Relaxed crystal structures

Bi2Te3 (Fd-3m), relaxed in r2SCAN+rVV10:
{"group": "Fd-3m", "origin": 1, "cell": {"a": 15.395}, "sites": [["Bi", "32e", 0.8865, 0.8865, 0.8865], ["Te", "48f", 0.2119, 0, 0]]}

Bi4Te5 (C2/m), relaxed in r2SCAN+rVV10:
{"group": "I2/m", "cell": {"a": 21.975, "b": 4.367, "c": 24.134, "beta": 110.79}, "sites": [["Te", "2a", 0, 0, 0], ["Te", "4i", 0.2005, 0, 0.7994], ["Te", "4i", 0.4009, 0, 0.6033], ["Bi", "4i", 0.1502, 0, 0.0032], ["Bi", "4i", 0.3517, 0, 0.8075], ["Bi", "4i", 0.5484, 0, 0.606], ["Bi", "4i", 0.752, 0, 0.4063], ["Bi", "4i", 0.9505, 0, 0.209], ["Te", "4i", 0.2878, 0, 1.0011], ["Te", "4i", 0.489, 0, 0.8038], ["Te", "4i", 0.6868, 0, 0.5982], ["Te", "4i", 0.8888, 0, 0.4024], ["Te", "4i", 0.0871, 0, 0.202], ["Bi", "4i", 0.2735, 0, 0.2202]]}

Bi15Te22 (Cm), relaxed in r2SCAN+rVV10:
{"group": "Cm", "cell": {"a": 54.24, "b": 4.405, "c": 12.036, "beta": 107.36}, "sites": [["Te", "2a", 0, 0, 0], ["Te", "2a", 0.1502, 0, 0.0445], ["Te", "2a", 0.2839, 0, -0.0499], ["Te", "2a", 0.4215, 0, 0.9259], ["Te", "2a", 0.5838, 0, 0.0723], ["Te", "2a", 0.7174, 0, -0.0047], ["Te", "2a", 0.852, 0, -0.0755], ["Bi", "2a", 0.1197, 0, 0.2398], ["Bi", "2a", 0.2553, 0, 0.1626], ["Bi", "2a", 0.3847, 0, 0.0957], ["Bi", "2a", 0.5432, 0, 0.2012], ["Bi", "2a", 0.6887, 0, 0.2052], ["Bi", "2a", 0.82, 0, 0.1216], ["Bi", "2a", 0.9542, 0, 0.1076], ["Te", "2a", 0.0708, 0, 0.356], ["Te", "2a", 0.2252, 0, 0.3383], ["Te", "2a", 0.3535, 0, 0.2655], ["Te", "2a", 0.4845, 0, 0.2611], ["Te", "2a", 0.656, 0, 0.3742], ["Te", "2a", 0.7906, 0, 0.2988], ["Te", "2a", 0.9163, 0, 0.2552], ["Bi", "2a", 0.0471, 0, 0.8863], ["Bi", "2a", 0.1795, 0, 0.8367], ["Bi", "2a", 0.314, 0, 0.7496], ["Bi", "2a", 0.4684, 0, 0.8155], ["Bi", "2a", 0.614, 0, 0.8662], ["Bi", "2a", 0.7453, 0, 0.7908], ["Bi", "2a", 0.8876, 0, 0.7435], ["Te", "2a", 0.0803, 0, 0.7245], ["Te", "2a", 0.2093, 0, 0.6575], ["Te", "2a", 0.3531, 0, 0.6016], ["Te", "2a", 0.5185, 0, 0.7348], ["Te", "2a", 0.6441, 0, 0.696], ["Te", "2a", 0.7789, 0, 0.6174], ["Te", "2a", 0.9357, 0, 0.6485], ["Bi", "2a", 0.4573, 0, 0.4397], ["Te", "2a", -0.0056, 0, 0.5253]]}

Bi15Te22 (Cm), no spin, relaxed in r2SCAN+rVV10:
{"group": "Cm", "cell": {"a": 53.461, "b": 4.427, "c": 29.122, "beta": 153.35}, "sites": [["Te", "2a", 0, 0, 0], ["Te", "2a", 0.1365, 0, -0.0095], ["Te", "2a", 0.2756, 0, -0.0136], ["Te", "2a", 0.424, 0, -0.0072], ["Te", "2a", 0.5673, 0, -0.0067], ["Te", "2a", 0.7058, 0, -0.013], ["Te", "2a", 0.8417, 0, -0.0224], ["Bi", "2a", 0.0257, 0, 0.1468], ["Bi", "2a", 0.1671, 0, 0.1497], ["Bi", "2a", 0.3059, 0, 0.1451], ["Bi", "2a", 0.4375, 0, 0.1277], ["Bi", "2a", 0.5996, 0, 0.1548], ["Bi", "2a", 0.7364, 0, 0.147], ["Bi", "2a", 0.875, 0, 0.1419], ["Te", "2a", 0.0219, 0, 0.2494], ["Te", "2a", 0.186, 0, 0.2845], ["Te", "2a", 0.3232, 0, 0.2769], ["Te", "2a", 0.4624, 0, 0.2708], ["Te", "2a", 0.6124, 0, 0.2801], ["Te", "2a", 0.7539, 0, 0.2791], ["Te", "2a", 0.8928, 0, 0.2746], ["Bi", "2a", 0.1063, 0, 0.8319], ["Bi", "2a", 0.244, 0, 0.8278], ["Bi", "2a", 0.3995, 0, 0.842], ["Bi", "2a", 0.5376, 0, 0.8354], ["Bi", "2a", 0.6744, 0, 0.827], ["Bi", "2a", 0.8286, 0, 0.8431], ["Bi", "2a", 0.9674, 0, 0.8355], ["Te", "2a", 0.0882, 0, 0.6985], ["Te", "2a", 0.2417, 0, 0.7191], ["Te", "2a", 0.3809, 0, 0.7081], ["Te", "2a", 0.5194, 0, 0.7021], ["Te", "2a", 0.6566, 0, 0.693], ["Te", "2a", 0.8134, 0, 0.7139], ["Te", "2a", 0.95, 0, 0.7045], ["Bi", "2a", 0.1216, 0, 0.4806], ["Te", "2a", 0.6571, 0, 0.4829]]}

Bi15Te22 (Cm), relaxed in r2SCAN+rVV10:
{"group": "Cm", "cell": {"a": 53.462, "b": 4.426, "c": 29.126, "beta": 153.36}, "sites": [["Te", "2a", 0, 0, 0], ["Te", "2a", 0.1365, 0, -0.0096], ["Te", "2a", 0.2755, 0, -0.0138], ["Te", "2a", 0.4239, 0, -0.0073], ["Te", "2a", 0.5673, 0, -0.0067], ["Te", "2a", 0.7057, 0, -0.0132], ["Te", "2a", 0.8416, 0, -0.0226], ["Bi", "2a", 0.0256, 0, 0.1468], ["Bi", "2a", 0.1671, 0, 0.1497], ["Bi", "2a", 0.3058, 0, 0.145], ["Bi", "2a", 0.4375, 0, 0.1276], ["Bi", "2a", 0.5996, 0, 0.1548], ["Bi", "2a", 0.7363, 0, 0.1469], ["Bi", "2a", 0.8749, 0, 0.1418], ["Te", "2a", 0.0219, 0, 0.2493], ["Te", "2a", 0.186, 0, 0.2845], ["Te", "2a", 0.3232, 0, 0.2768], ["Te", "2a", 0.4623, 0, 0.2706], ["Te", "2a", 0.6124, 0, 0.2801], ["Te", "2a", 0.7539, 0, 0.279], ["Te", "2a", 0.8928, 0, 0.2745], ["Bi", "2a", 0.1062, 0, 0.8317], ["Bi", "2a", 0.2439, 0, 0.8276], ["Bi", "2a", 0.3995, 0, 0.842], ["Bi", "2a", 0.5375, 0, 0.8353], ["Bi", "2a", 0.6743, 0, 0.8268], ["Bi", "2a", 0.8286, 0, 0.843], ["Bi", "2a", 0.9673, 0, 0.8354], ["Te", "2a", 0.0881, 0, 0.6983], ["Te", "2a", 0.2416, 0, 0.7189], ["Te", "2a", 0.3808, 0, 0.7081], ["Te", "2a", 0.5193, 0, 0.7019], ["Te", "2a", 0.6564, 0, 0.6928], ["Te", "2a", 0.8134, 0, 0.7138], ["Te", "2a", 0.9499, 0, 0.7044], ["Bi", "2a", 0.1215, 0, 0.4805], ["Te", "2a", 0.6571, 0, 0.4828]]}

Bi9Te13 (Cm), relaxed in r2SCAN+rVV10:
{"group": "Cm", "cell": {"a": 29.581, "b": 4.343, "c": 15.244, "beta": 104.61}, "sites": [["Te", "2a", 0, 0, 0], ["Te", "2a", 0.5012, 0, 0.2481], ["Te", "2a", -0.0022, 0, 0.4989], ["Te", "2a", 0.4993, 0, 0.7491], ["Bi", "2a", 0.0729, 0, 0.2012], ["Bi", "2a", 0.5711, 0, 0.449], ["Bi", "2a", 0.0719, 0, 0.7003], ["Bi", "2a", 0.5726, 0, 0.9515], ["Te", "2a", 0.1315, 0, 0.3983], ["Te", "2a", 0.6314, 0, 0.6445], ["Te", "2a", 0.1318, 0, 0.8943], ["Te", "2a", 0.6333, 0, 0.1433], ["Bi", "2a", 0.9292, 0, 0.804], ["Bi", "2a", 0.4274, 0, 0.0494], ["Bi", "2a", 0.9273, 0, 0.2969], ["Bi", "2a", 0.4297, 0, 0.5497], ["Te", "2a", 0.8682, 0, 0.6068], ["Te", "2a", 0.3681, 0, 0.8549], ["Te", "2a", 0.8674, 0, 0.1028], ["Te", "2a", 0.3659, 0, 0.3547], ["Bi", "2a", 0.2848, 0, 0.4672], ["Te", "2a", 0.7312, 0, 0.3667]]}

Bi5Te6 (Cm), no spin, relaxed in r2SCAN+rVV10:
{"group": "Cm", "cell": {"a": 26.401, "b": 4.38, "c": 15.329, "beta": 89.25}, "sites": [["Te", "2a", 0, 0, 0], ["Te", "2a", 0.4944, 0, 0.2582], ["Te", "2a", -0.0109, 0, 0.5092], ["Te", "2a", 0.5, 0, 0.7537], ["Bi", "2a", 0.0687, 0, 0.1507], ["Bi", "2a", 0.5651, 0, 0.4316], ["Bi", "2a", 0.0808, 0, 0.6783], ["Bi", "2a", 0.5897, 0, 0.907], ["Te", "2a", 0.1254, 0, 0.341], ["Te", "2a", 0.6417, 0, 0.5805], ["Bi", "2a", 0.1568, 0, 0.8275], ["Te", "2a", 0.6396, 0, 0.083], ["Bi", "2a", 0.9193, 0, 0.8372], ["Bi", "2a", 0.4248, 0, 0.0853], ["Bi", "2a", 0.9174, 0, 0.3384], ["Bi", "2a", 0.4184, 0, 0.5984], ["Te", "2a", 0.8513, 0, 0.6823], ["Te", "2a", 0.3569, 0, 0.9246], ["Te", "2a", 0.8585, 0, 0.1673], ["Te", "2a", 0.3539, 0, 0.4335], ["Bi", "2a", 0.226, 0, 0.4307], ["Te", "2a", 0.7466, 0, 0.3097]]}

Bi5Te6 (Cm), relaxed in r2SCAN+rVV10:
{"group": "Cm", "cell": {"a": 26.38, "b": 4.381, "c": 15.33, "beta": 89.23}, "sites": [["Te", "2a", 0, 0, 0], ["Te", "2a", 0.4944, 0, 0.2582], ["Te", "2a", -0.011, 0, 0.5094], ["Te", "2a", 0.5, 0, 0.7539], ["Bi", "2a", 0.0687, 0, 0.1507], ["Bi", "2a", 0.5651, 0, 0.4317], ["Bi", "2a", 0.0808, 0, 0.6784], ["Bi", "2a", 0.5898, 0, 0.907], ["Te", "2a", 0.1253, 0, 0.341], ["Te", "2a", 0.6417, 0, 0.5805], ["Bi", "2a", 0.157, 0, 0.8275], ["Te", "2a", 0.6397, 0, 0.0831], ["Bi", "2a", 0.9191, 0, 0.8373], ["Bi", "2a", 0.4247, 0, 0.0854], ["Bi", "2a", 0.9173, 0, 0.3385], ["Bi", "2a", 0.4183, 0, 0.5985], ["Te", "2a", 0.8511, 0, 0.6824], ["Te", "2a", 0.3567, 0, 0.9248], ["Te", "2a", 0.8584, 0, 0.1674], ["Te", "2a", 0.3539, 0, 0.4337], ["Bi", "2a", 0.2259, 0, 0.431], ["Te", "2a", 0.7466, 0, 0.31]]}

Bi5Te7 (C2/m), no spin, relaxed in r2SCAN+rVV10:
{"group": "C2/m", "cell": {"a": 28.931, "b": 4.357, "c": 16.13, "beta": 97.99}, "sites": [["Te", "2a", 0, 0, 0], ["Te", "2c", 0, 0, 0.5], ["Te", "4i", 0.5093, 0, 0.2453], ["Bi", "4i", 0.0595, 0, 0.8436], ["Bi", "4i", 0.5727, 0, 0.0971], ["Bi", "4i", 0.0743, 0, 0.3731], ["Bi", "4i", 0.565, 0, 0.6106], ["Te", "4i", 0.123, 0, 0.705], ["Te", "4i", 0.624, 0, 0.9347], ["Te", "4i", 0.1334, 0, 0.1874], ["Te", "4i", 0.6272, 0, 0.4728], ["Bi", "4i", 0.1958, 0, 0.0438], ["Te", "4i", 0.2434, 0, 0.8756]]}

Bi12Te17 (C2/m), relaxed in r2SCAN+rVV10:
{"group": "C2/m", "cell": {"a": 39.784, "b": 4.367, "c": 14.549, "beta": 96.98}, "sites": [["Te", "2a", 0, 0, 0], ["Bi", "4i", 0.0654, 0, 0.1471], ["Te", "4i", 0.1499, 0, 0.2741], ["Bi", "4i", 0.2216, 0, 0.3942], ["Te", "4i", 0.2989, 0, 0.4841], ["Te", "4i", 0.6041, 0, 0.0253], ["Bi", "4i", 0.6732, 0, 0.1531], ["Te", "4i", 0.752, 0, 0.2541], ["Bi", "4i", 0.5326, 0, 0.8713], ["Te", "4i", 0.4663, 0, 0.7475], ["Te", "4i", 0.2015, 0, 0.0094], ["Bi", "4i", 0.2777, 0, 0.1306], ["Te", "4i", 0.3472, 0, 0.2424], ["Bi", "4i", 0.1276, 0, 0.8792], ["Te", "4i", 0.0603, 0, 0.7558]]}

Bi12Te17 (C2/m), no spin, relaxed in r2SCAN+rVV10:
{"group": "I2/m", "cell": {"a": 22.656, "b": 4.36, "c": 26.413, "beta": 107.93}, "sites": [["Te", "2a", 0, 0, 0], ["Te", "4i", 0.207, 0, 0.8078], ["Te", "4i", 0.3886, 0, 0.5894], ["Bi", "4i", -0.0077, 0, 0.1205], ["Bi", "4i", 0.2355, 0, 0.9334], ["Bi", "4i", 0.4056, 0, 0.721], ["Bi", "4i", 0.6128, 0, 0.5348], ["Bi", "4i", 0.8158, 0, 0.3189], ["Te", "4i", 1.003, 0, 0.2391], ["Te", "4i", 0.2114, 0, 0.06], ["Te", "4i", 0.4144, 0, 0.8369], ["Te", "4i", 0.5973, 0, 0.648], ["Te", "4i", 0.8265, 0, 0.4437], ["Bi", "4i", 0.213, 0, 0.1795], ["Te", "4i", 0.1918, 0, 0.2927]]}

Bi16Te23 (C2/m), relaxed in PBEsol:
{"group": "C2/m", "cell": {"a": 53.096, "b": 4.471, "c": 15.325, "beta": 110.86}, "sites": [["Te", "2a", 0, 0, 0], ["Te", "4i", 0.4292, 0, 0.0017], ["Te", "4i", 0.8581, 0, 0.0021], ["Te", "4i", 0.2859, 0, 0.0011], ["Bi", "4i", 0.6773, 0, 0.131], ["Bi", "4i", 0.2518, 0, 0.1359], ["Bi", "4i", 0.8253, 0, 0.1382], ["Bi", "4i", 0.3967, 0, 0.1432], ["Bi", "4i", 0.9669, 0, 0.1399], ["Bi", "4i", 0.5373, 0, 0.1389], ["Bi", "4i", 0.1074, 0, 0.1386], ["Te", "4i", 0.6439, 0, 0.2531], ["Te", "4i", 0.2147, 0, 0.2529], ["Te", "4i", 0.7878, 0, 0.2545], ["Te", "4i", 0.3596, 0, 0.2559], ["Te", "4i", 0.9313, 0, 0.2579], ["Te", "4i", 0.5022, 0, 0.257], ["Te", "4i", 0.0729, 0, 0.2564], ["Bi", "4i", 0.7528, 0, 0.3917], ["Te", "4i", 0.7133, 0, 0.49]]}

Bi16Te23 (C2/m), relaxed in r2SCAN+rVV10:
{"group": "C2/m", "cell": {"a": 53.327, "b": 4.499, "c": 15.222, "beta": 111.3}, "sites": [["Te", "2a", 0, 0, 0], ["Te", "4i", 0.43, 0, 0.0057], ["Te", "4i", 0.8593, 0, 0.0073], ["Te", "4i", 0.2864, 0, 0.0031], ["Bi", "4i", 0.6762, 0, 0.129], ["Bi", "4i", 0.2519, 0, 0.136], ["Bi", "4i", 0.8264, 0, 0.1439], ["Bi", "4i", 0.3981, 0, 0.1512], ["Bi", "4i", 0.968, 0, 0.1463], ["Bi", "4i", 0.5377, 0, 0.1417], ["Bi", "4i", 0.1069, 0, 0.1379], ["Te", "4i", 0.6435, 0, 0.2534], ["Te", "4i", 0.214, 0, 0.2507], ["Te", "4i", 0.7881, 0, 0.2567], ["Te", "4i", 0.3608, 0, 0.2641], ["Te", "4i", 0.9331, 0, 0.2671], ["Te", "4i", 0.5039, 0, 0.264], ["Te", "4i", 0.0738, 0, 0.2601], ["Bi", "4i", 0.7519, 0, 0.3913], ["Te", "4i", 0.7132, 0, 0.4919]]}

Bi16Te23 (P-3m1), relaxed in r2SCAN+rVV10:
{"group": "P-3m1", "cell": {"a": 4.458, "c": 79.094}, "sites": [["Te", "1a", 0, 0, 0], ["Bi", "2d", "1/3", "2/3", 0.0254], ["Te", "2d", "2/3", "1/3", 0.0467], ["Te", "2c", 0, 0, 0.0833], ["Bi", "2d", "1/3", "2/3", 0.1045], ["Te", "2d", "2/3", "1/3", 0.13], ["Bi", "2c", 0, 0, 0.1552], ["Te", "2d", "1/3", "2/3", 0.1766], ["Te", "2d", "2/3", "1/3", 0.2126], ["Bi", "2c", 0, 0, 0.2329], ["Te", "2d", "1/3", "2/3", 0.2595], ["Bi", "2d", "2/3", "1/3", 0.2825], ["Te", "2c", 0, 0, 0.3054], ["Bi", "2d", "1/3", "2/3", 0.332], ["Te", "2d", "2/3", "1/3", 0.3524], ["Te", "2c", 0, 0, 0.3884], ["Bi", "2d", "1/3", "2/3", 0.4098], ["Te", "2d", "2/3", "1/3", 0.435], ["Bi", "2c", 0, 0, 0.4605], ["Te", "2d", "1/3", "2/3", 0.4817]]}

Bi16Te23 (R3m), relaxed in r2SCAN+rVV10:
{"group": "R3m", "cell": {"a": 8.746, "c": 62.58}, "sites": [["Te", "3a", 0, 0, 0], ["Te", "3a", 0, 0, 0.4973], ["Te", "9b", 0.501, 0.499, 0.0004], ["Te", "9b", 0.5001, 0.4999, 0.4995], ["Bi", "3a", 0, 0, 0.1983], ["Bi", "3a", 0, 0, 0.7005], ["Bi", "9b", 0.4986, 0.5014, 0.1984], ["Bi", "9b", 0.4996, 0.5004, 0.6996], ["Bi", "3a", 0, 0, 0.7991], ["Bi", "3a", 0, 0, 0.3011], ["Bi", "9b", 0.4904, 0.5096, 0.8], ["Bi", "9b", 0.4998, 0.5002, 0.3009], ["Te", "3a", 0, 0, 0.6066], ["Te", "9b", 0.4982, 0.5018, 0.1067], ["Te", "9b", 0.5004, 0.4996, 0.6067], ["Te", "3a", 0, 0, 0.8924], ["Te", "3a", 0, 0, 0.3935], ["Te", "9b", 0.5001, 0.4999, 0.8927], ["Te", "9b", 0.5022, 0.4978, 0.3941]]}
